Relaxed structures: CsRb2Au3As2

In CsRb2Au3As2, one Au atom in 12 was replaced by Zn or Ag. All runs used one cell of 32 atoms, in which the atoms and the lattice relaxed.

CsRb2Au3As2 (R-3m), relaxed in GAM (VASP):
{"group": "R-3m", "cell": {"a": 6.735, "c": 21.018}, "sites": [["As", "6c", 0, 0, 0.245], ["Au", "9d", 0, 0.5, 0.5], ["Cs", "3a", 0, 0, 0], ["Rb", "6c", 0, 0, 0.4132]]}

CsRb2Au3As2 (R-3m), relaxed in B3LYP (our DFT code) (doubtful: it relaxed to a cell whose proportions differ from the given one's by over 8%):
{"group": "R-3m", "cell": {"a": 6.883, "c": 20.547}, "sites": [["As", "6c", 0, 0, 0.2424], ["Au", "9d", 0, 0.5, 0.5], ["Cs", "3a", 0, 0, 0], ["Rb", "6c", 0, 0, 0.4127]]}

Zn substituting for Au in CsRb2Au3As2 (R-3m), 1 in 12, relaxed in r2SCAN (our DFT code):
{"group": "C2/m", "cell": {"a": 15.764, "b": 12.916, "c": 10.105, "beta": 106.73}, "sites": [["As", "4i", 0.0048, 0.5, 0.2501], ["As", "4i", 0.0073, 0, 0.768], ["As", "8j", 0.2435, 0.2445, 0.2501], ["Au", "2b", 0, 0.5, 0], ["Au", "4f", 0.25, 0.25, 0.5], ["Au", "8j", 0.119, 0.1208, 0.2306], ["Au", "8j", 0.1248, 0.3727, 0.2534], ["Cs", "4h", 0, 0.2534, 0.5], ["Cs", "4i", 0.2459, 0.5, 0.0059], ["Rb", "4i", 0.1651, 0.5, 0.59], ["Rb", "4i", 0.1658, 0, 0.5793], ["Rb", "8j", 0.0874, 0.2573, 0.9118], ["Zn", "2a", 0, 0, 0]]}

Zn substituting for Au in CsRb2Au3As2 (R-3m), 1 in 12, relaxed in PBEsol (our DFT code):
{"group": "C2/m", "cell": {"a": 15.662, "b": 12.613, "c": 9.986, "beta": 107.52}, "sites": [["As", "4i", 0.0022, 0.5, 0.2512], ["As", "4i", 0.0069, 0, 0.7649], ["As", "8j", 0.246, 0.2461, 0.2489], ["Au", "2b", 0, 0.5, 0], ["Au", "4f", 0.25, 0.25, 0.5], ["Au", "8j", 0.1202, 0.1219, 0.2332], ["Au", "8j", 0.1247, 0.3734, 0.2529], ["Cs", "4h", 0, 0.2539, 0.5], ["Cs", "4i", 0.2465, 0.5, 0.0055], ["Rb", "4i", 0.165, 0, 0.58], ["Rb", "4i", 0.1651, 0.5, 0.5897], ["Rb", "8j", 0.0874, 0.2565, 0.9116], ["Zn", "2a", 0, 0, 0]]}

Zn substituting for Au in CsRb2Au3As2 (R-3m), 1 in 12, relaxed in GAM (VASP):
{"group": "C2/m", "cell": {"a": 16.042, "b": 13.655, "c": 10.396, "beta": 104.83}, "sites": [["As", "4i", 0.0114, 0.5, 0.2489], ["As", "4i", 0.0173, 0, 0.774], ["As", "8j", 0.2359, 0.2353, 0.251], ["Au", "2b", 0, 0.5, 0], ["Au", "4f", 0.25, 0.25, 0.5], ["Au", "8j", 0.1132, 0.1134, 0.2241], ["Au", "8j", 0.1255, 0.3694, 0.2536], ["Cs", "4h", 0, 0.251, 0.5], ["Cs", "4i", 0.2455, 0.5, 0.0087], ["Rb", "4i", 0.1607, 0.5, 0.5912], ["Rb", "4i", 0.1661, 0, 0.5735], ["Rb", "8j", 0.0901, 0.2584, 0.9108], ["Zn", "2a", 0, 0, 0]]}

Ag substituting for Au in CsRb2Au3As2 (R-3m), 1 in 12, relaxed in r2SCAN (our DFT code):
{"group": "C2/m", "cell": {"a": 15.729, "b": 12.917, "c": 10.181, "beta": 105.7}, "sites": [["Ag", "2a", 0, 0, 0], ["As", "4i", 0.0025, 0, 0.7511], ["As", "4i", 0.004, 0.5, 0.2474], ["As", "8j", 0.2442, 0.2456, 0.2522], ["Au", "2b", 0, 0.5, 0], ["Au", "4f", 0.25, 0.25, 0.5], ["Au", "8j", 0.1202, 0.1219, 0.242], ["Au", "8j", 0.1245, 0.3731, 0.251], ["Cs", "4h", 0, 0.2472, 0.5], ["Cs", "4i", 0.2485, 0.5, 0.0036], ["Rb", "4i", 0.1643, 0.5, 0.5869], ["Rb", "4i", 0.166, 0, 0.5834], ["Rb", "8j", 0.0867, 0.2526, 0.913]]}

Ag substituting for Au in CsRb2Au3As2 (R-3m), 1 in 12, relaxed in PBEsol (our DFT code):
{"group": "C2/m", "cell": {"a": 15.641, "b": 12.625, "c": 10.057, "beta": 106.57}, "sites": [["Ag", "2a", 0, 0, 0], ["As", "4i", 0.0019, 0.5, 0.2489], ["As", "4i", 0.0028, 0, 0.75], ["As", "8j", 0.2465, 0.2467, 0.2508], ["Au", "2b", 0, 0.5, 0], ["Au", "4f", 0.25, 0.25, 0.5], ["Au", "8j", 0.1213, 0.1225, 0.2433], ["Au", "8j", 0.1245, 0.3735, 0.2509], ["Cs", "4h", 0, 0.2477, 0.5], ["Cs", "4i", 0.2487, 0.5, 0.0033], ["Rb", "4i", 0.1643, 0.5, 0.5868], ["Rb", "4i", 0.1652, 0, 0.584], ["Rb", "8j", 0.0867, 0.2521, 0.9129]]}

Ag substituting for Au in CsRb2Au3As2 (R-3m), 1 in 12, relaxed in GAM (VASP):
{"group": "C2/m", "cell": {"a": 15.914, "b": 13.661, "c": 10.465, "beta": 103.89}, "sites": [["Ag", "2a", 0, 0, 0], ["As", "4i", 0.0131, 0, 0.7549], ["As", "4i", 0.0167, 0.5, 0.2474], ["As", "8j", 0.2394, 0.2321, 0.2541], ["Au", "2b", 0, 0.5, 0], ["Au", "4f", 0.25, 0.25, 0.5], ["Au", "8j", 0.114, 0.114, 0.2377], ["Au", "8j", 0.1289, 0.3669, 0.2534], ["Cs", "4h", 0, 0.2414, 0.5], ["Cs", "4i", 0.2489, 0.5, 0.0065], ["Rb", "4i", 0.1567, 0.5, 0.5904], ["Rb", "4i", 0.1681, 0, 0.5755], ["Rb", "8j", 0.0888, 0.2537, 0.9117]]}

Ag substituting for Au in CsRb2Au3As2 (R-3m), 1 in 12, relaxed in B3LYP (our DFT code) (doubtful: it relaxed to a cell whose proportions differ from the given one's by over 8%):
{"group": "C2/m", "cell": {"a": 15.748, "b": 13.865, "c": 10.491, "beta": 102.18}, "sites": [["Ag", "2a", 0, 0, 0], ["As", "4i", 0.0017, 0, 0.7558], ["As", "4i", 0.0106, 0.5, 0.2437], ["As", "8j", 0.2392, 0.2428, 0.2563], ["Au", "2b", 0, 0.5, 0], ["Au", "4f", 0.25, 0.25, 0.5], ["Au", "8j", 0.1178, 0.1216, 0.2431], ["Au", "8j", 0.1256, 0.3723, 0.2506], ["Cs", "4h", 0, 0.2463, 0.5], ["Cs", "4i", 0.2499, 0.5, 0.0066], ["Rb", "4i", 0.1613, 0.5, 0.5903], ["Rb", "4i", 0.1639, 0, 0.58], ["Rb", "8j", 0.0887, 0.2535, 0.9119]]}
